Relaxed crystal structures

V2Si (I422), relaxed in r2SCAN:
{"group": "I422", "cell": {"a": 9.322, "c": 4.578}, "sites": [["V", "4c", 0, 0.5, 0], ["V", "16k", 0.074, 0.2198, 0.2623], ["Si", "2a", 0, 0, 0], ["Si", "8j", 0.1654, 0.6654, 0.25]]}

HeV10Si5 (I422), no spin, relaxed in r2SCAN:
{"group": "I422", "cell": {"a": 9.347, "c": 4.691}, "sites": [["V", "4c", 0, 0.5, 0], ["V", "16k", 0.0779, 0.2287, 0.2544], ["Si", "2a", 0, 0, 0], ["Si", "8j", 0.1637, 0.6637, 0.25], ["He", "2b", 0, 0, 0.5]]}

HeV10Si4 (I422), no spin, relaxed in r2SCAN:
{"group": "I422", "cell": {"a": 9.372, "c": 4.583}, "sites": [["V", "4c", 0, 0.5, 0], ["V", "16k", 0.0791, 0.2326, 0.2465], ["Si", "8j", 0.1637, 0.6637, 0.25], ["He", "2b", 0, 0, 0.5]]}

V5Si2 (I4/mcm), no spin, relaxed in r2SCAN:
{"group": "I4/mcm", "cell": {"a": 9.176, "c": 4.525}, "sites": [["V", "4b", 0, 0.5, 0.25], ["V", "16k", 0.0708, 0.2109, 0], ["Si", "8h", 0.1666, 0.6666, 0]]}

V3W2Si3 (P63/mcm), relaxed in r2SCAN:
{"group": "P6_3/mcm", "cell": {"a": 7.239, "c": 5.074}, "sites": [["W", "4d", "1/3", "2/3", 0], ["V", "6g", 0.2469, 0, 0.25], ["Si", "6g", 0.6128, 0, 0.25]]}

V7W3Si6 (P-62m), relaxed in r2SCAN:
{"group": "P-62m", "cell": {"a": 7.132, "c": 4.821}, "sites": [["V", "3f", 0.2533, 0, 0], ["W", "3g", 0.7657, 0, 0.5], ["V", "4h", "1/3", "2/3", 0.2455], ["Si", "3f", 0.6072, 0, 0], ["Si", "3g", 0.4047, 0, 0.5]]}

V3W2Si3 (P3), relaxed in r2SCAN:
{"group": "P3", "cell": {"a": 7.169, "c": 4.876}, "sites": [["V", "3d", 0.25, -0.0004, 0], ["W", "3d", 0.7646, -0.0003, 0.4978], ["W", "1b", "1/3", "2/3", 0.2451], ["V", "1b", "1/3", "2/3", 0.7516], ["V", "1c", "2/3", "1/3", 0.2451], ["V", "1c", "2/3", "1/3", 0.7536], ["Si", "3d", 0.6106, 0.0039, -0.0064], ["Si", "3d", 0.4048, 0.004, 0.5049]]}

V7W3Si6 (P-62m), relaxed in LDA:
{"group": "P-62m", "cell": {"a": 7.057, "c": 4.769}, "sites": [["V", "3f", 0.2523, 0, 0], ["W", "3g", 0.7666, 0, 0.5], ["V", "4h", "1/3", "2/3", 0.2457], ["Si", "3f", 0.6073, 0, 0], ["Si", "3g", 0.4052, 0, 0.5]]}
